Relaxed surfaces of MgCd3Se4 (Pmn21)

Miller indices refer to the conventional cell with roughly a = 8.6 Å, b = 7.4 Å, c = 7.0 Å. A slab's termination, or an adsorbate's site, needn't be the most stable one. Unless it was free, the lattice is the bulk crystal's, which may come from another functional.

A (010) slab (12 Cd, 4 Mg and 16 Se atoms), relaxed in r2SCAN+rVV10:
32
Lattice="6.9893 0 0 0 8.5714 0 0 0 26.7379" pbc="T T F"
Se 4.229 2.191 6.97
Se 4.229 6.38 6.97
Cd 6.589 2.144 7.844
Cd 6.589 6.427 7.844
Cd 3.604 0 8.264
Mg 3.573 4.286 8.276
Se 0.971 4.286 8.452
Se 0.906 0 8.553
Se 4.432 4.286 10.743
Se 4.515 0 10.809
Mg 0.091 0 10.994
Cd 0.092 4.286 10.979
Cd 3.602 2.141 12.048
Cd 3.602 6.43 12.048
Se 0.949 2.1 12.175
Se 0.949 6.472 12.175
Se 4.444 2.186 14.563
Se 4.444 6.386 14.563
Cd 0.108 2.144 14.69
Cd 0.108 6.427 14.69
Mg 3.585 4.286 15.744
Cd 3.587 0 15.759
Se 1.02 4.286 15.929
Se 0.937 0 15.995
Se 4.401 4.286 18.185
Se 4.466 0 18.285
Mg 0.078 0 18.462
Cd 0.11 4.286 18.474
Cd 3.095 2.141 18.894
Cd 3.095 6.43 18.894
Se 0.734 2.095 19.768
Se 0.734 6.477 19.768

A (010) slab (12 Cd, 4 Mg and 16 Se atoms), relaxed in r2SCAN+rVV10:
32
Lattice="6.9893 0 0 0 8.5714 0 0 0 26.8657" pbc="T T F"
Se 4.331 0 7.01
Se 4.247 4.286 6.964
Mg 6.65 0 7.83
Cd 6.608 4.286 7.858
Cd 3.619 2.139 8.335
Cd 3.619 6.432 8.335
Se 0.902 2.104 8.5
Se 0.902 6.467 8.5
Se 4.403 2.186 10.91
Se 4.403 6.386 10.91
Cd 0.064 2.138 11.035
Cd 0.064 6.433 11.035
Cd 3.584 0 12.146
Mg 3.584 4.286 12.129
Se 1.017 4.286 12.232
Se 0.933 0 12.311
Se 4.511 0 14.634
Se 4.427 4.286 14.555
Mg 0.089 0 14.737
Cd 0.089 4.286 14.719
Cd 3.559 2.148 15.83
Cd 3.559 6.424 15.83
Se 0.908 2.1 15.956
Se 0.908 6.471 15.956
Se 4.397 2.182 18.365
Se 4.397 6.39 18.365
Cd 0.124 2.146 18.531
Cd 0.124 6.425 18.531
Cd 3.113 0 19.008
Mg 3.155 4.286 19.035
Se 0.752 0 19.902
Se 0.837 4.286 19.856

A (110) slab (12 Cd, 4 Mg and 16 Se atoms), relaxed in r2SCAN+rVV10:
32
Lattice="6.9893 0 0 0 11.3369 0 0 0 24.6538" pbc="T T F"
Se 0.817 10.693 7.05
Se 4.319 7.902 7.604
Cd 3.19 10.188 7.834
Cd 6.721 8.63 8.099
Se 0.817 3.293 8.34
Mg 0.134 0.922 8.948
Se 4.515 0.771 9.084
Cd 3.2 3.014 9.134
Mg 3.583 7.249 9.945
Se 0.998 7.254 9.947
Cd 0.11 4.759 10.364
Se 4.43 4.871 10.471
Se 0.947 0.029 11.268
Cd 3.615 11.305 11.476
Se 4.429 8.819 11.832
Cd 0.105 8.889 11.812
Se 0.934 4.134 12.822
Cd 3.6 4.064 12.842
Cd 0.12 1.648 13.178
Se 4.442 1.587 13.385
Se 0.935 8.082 14.183
Cd 3.605 8.195 14.29
Mg 0.088 5.704 14.708
Se 4.493 5.699 14.706
Cd 6.694 9.939 15.52
Se 1.02 0.845 15.57
Mg 3.629 0.694 15.706
Se 4.311 9.66 16.314
Cd 3.226 4.323 16.554
Cd 6.685 2.765 16.82
Se 0.824 5.051 17.05
Se 4.312 2.26 17.603

A (100) slab (12 Cd, 4 Mg and 16 Se atoms), relaxed in r2SCAN+rVV10 with the first 16 atoms held:
32
Lattice="6.9893 0 0 0 7.4201 0 0 0 29.4258" pbc="T T F"
Mg 0.006 1.239 11.476
Se 4.432 1.246 11.476
Se 0.851 6.243 11.476
Cd 3.499 6.191 11.476
Se 0.846 2.449 13.573
Cd 3.493 2.469 13.62
Cd 6.988 4.951 13.617
Se 4.341 4.971 13.664
Cd 0.005 1.229 15.761
Se 4.345 1.177 15.761
Se 0.937 6.174 15.761
Mg 3.501 6.181 15.761
Cd 3.493 2.469 17.903
Se 4.341 4.971 17.858
Cd 6.988 4.951 17.906
Se 0.846 2.449 17.95
Se 4.275 1.315 7.018
Se 0.871 6.036 7.007
Cd 6.693 0.797 7.689
Mg 3.218 6.567 7.671
Cd 3.539 2.445 9.261
Cd 0.06 4.969 9.258
Se 4.362 4.98 9.289
Se 0.862 2.435 9.385
Mg 0.037 1.243 20.101
Se 4.437 1.263 20.055
Se 0.858 6.224 20.055
Cd 3.534 6.177 20.103
Cd 3.185 2.895 21.684
Cd 6.67 4.538 21.685
Se 0.772 2.304 22.293
Se 4.269 5.112 22.383

A (120) slab (24 Cd, 8 Mg and 32 Se atoms), relaxed in r2SCAN+rVV10:
64
Lattice="6.9893 0 0 0 18.6797 0 0 0 29.127" pbc="T T F"
Se 4.274 4.717 7.098
Se 0.78 7.548 7.43
Cd 6.644 5.292 7.838
Cd 3.155 6.825 8.005
Se 4.279 0.878 8.683
Mg 3.599 3.284 9.101
Se 0.993 3.461 9.199
Cd 6.641 1.246 9.483
Se 4.489 8.332 9.727
Mg 0.11 8.493 9.702
Se 0.79 10.935 9.828
Se 4.285 15.583 10.383
Cd 3.187 10.456 10.48
Cd 3.647 18.096 10.757
Se 0.945 18.227 10.981
Cd 6.666 15.952 11.138
Se 4.444 4.36 11.335
Cd 0.118 4.478 11.513
Se 0.941 6.982 11.675
Cd 3.606 6.831 11.754
Cd 0.074 11.702 12.203
Se 4.4 11.878 12.284
Se 0.986 14.208 12.55
Mg 3.558 14.333 12.463
Se 4.528 0.441 13.097
Mg 0.109 0.511 13.22
Cd 3.617 2.899 13.378
Se 0.959 2.918 13.47
Cd 0.119 7.896 14.023
Se 4.442 7.879 14.022
Cd 3.572 10.393 14.297
Se 0.914 10.393 14.364
Cd 0.077 15.167 14.83
Se 4.409 15.168 14.763
Se 0.948 17.681 15.105
Cd 3.614 17.664 15.104
Cd 0.122 3.981 15.749
Se 4.453 3.962 15.657
Mg 3.603 6.37 15.907
Se 1.033 6.439 16.03
Se 4.481 11.353 16.577
Mg 0.064 11.227 16.664
Se 0.905 13.682 16.843
Cd 3.569 13.858 16.924
Cd 0.112 0.049 17.373
Se 4.436 18.578 17.452
Cd 3.612 2.403 17.614
Se 0.95 2.521 17.792
Cd 3.172 9.608 17.99
Se 4.44 7.334 18.146
Cd 0.153 7.464 18.37
Cd 6.682 15.104 18.647
Se 0.79 9.977 18.744
Se 4.285 14.625 19.299
Mg 3.605 17.067 19.425
Se 0.994 17.228 19.4
Cd 3.146 5.634 19.644
Se 4.488 3.42 19.928
Mg 0.104 3.597 20.026
Se 0.785 6.002 20.444
Cd 6.65 0.056 21.122
Cd 3.149 1.588 21.289
Se 4.275 18.012 21.697
Se 0.779 2.163 22.029

A (100) slab (24 Cd, 8 Mg and 32 Se atoms), relaxed in r2SCAN+rVV10:
64
Lattice="6.9893 0 0 0 14.8401 0 0 0 31.6147" pbc="T T F"
Se 4.279 12.512 7.074
Se 0.78 9.718 7.154
Cd 3.169 10.33 7.807
Cd 6.657 11.922 7.808
Se 4.371 1.427 9.132
Se 0.795 6.065 9.131
Mg 0.098 8.508 9.29
Cd 3.62 13.77 9.288
Se 4.478 8.67 9.387
Se 0.903 13.644 9.383
Mg 6.695 0.981 9.854
Cd 3.165 6.479 9.923
Cd 3.547 2.396 11.394
Cd 0.041 5.028 11.39
Se 0.918 9.818 11.411
Se 0.879 2.478 11.508
Se 4.407 12.44 11.512
Se 4.379 4.942 11.627
Cd 3.582 9.935 11.567
Cd 0.082 12.324 11.559
Se 4.398 1.192 13.62
Se 0.993 6.152 13.617
Cd 0.078 8.633 13.622
Mg 3.574 13.607 13.639
Cd 0.062 1.244 13.704
Mg 3.56 6.163 13.725
Se 4.412 8.59 13.682
Se 1.002 13.597 13.679
Se 4.412 12.387 15.733
Cd 3.565 2.462 15.779
Cd 0.071 4.957 15.781
Se 4.411 4.967 15.812
Se 0.916 9.873 15.803
Cd 3.565 9.884 15.833
Cd 0.071 12.378 15.836
Se 0.917 2.453 15.882
Se 4.497 1.244 17.935
Se 0.917 6.25 17.933
Mg 0.065 8.678 17.89
Cd 3.557 13.596 17.91
Mg 0.079 1.233 17.975
Cd 3.573 6.207 17.992
Se 4.487 8.689 17.997
Se 0.903 13.648 17.995
Cd 0.088 4.906 20.047
Se 0.884 9.898 19.987
Se 0.912 2.4 20.103
Cd 3.577 2.516 20.056
Se 4.374 12.363 20.107
Se 4.413 5.022 20.204
Cd 3.536 9.812 20.225
Cd 0.052 12.444 20.221
Cd 6.66 8.362 21.692
Mg 3.201 13.859 21.76
Se 4.398 1.196 22.232
Se 0.984 6.171 22.227
Cd 0.125 1.07 22.327
Mg 3.593 6.332 22.324
Se 4.29 8.775 22.483
Se 0.877 13.414 22.483
Cd 3.162 2.918 23.806
Cd 6.663 4.51 23.807
Se 0.784 2.328 24.54
Se 4.275 5.122 24.46
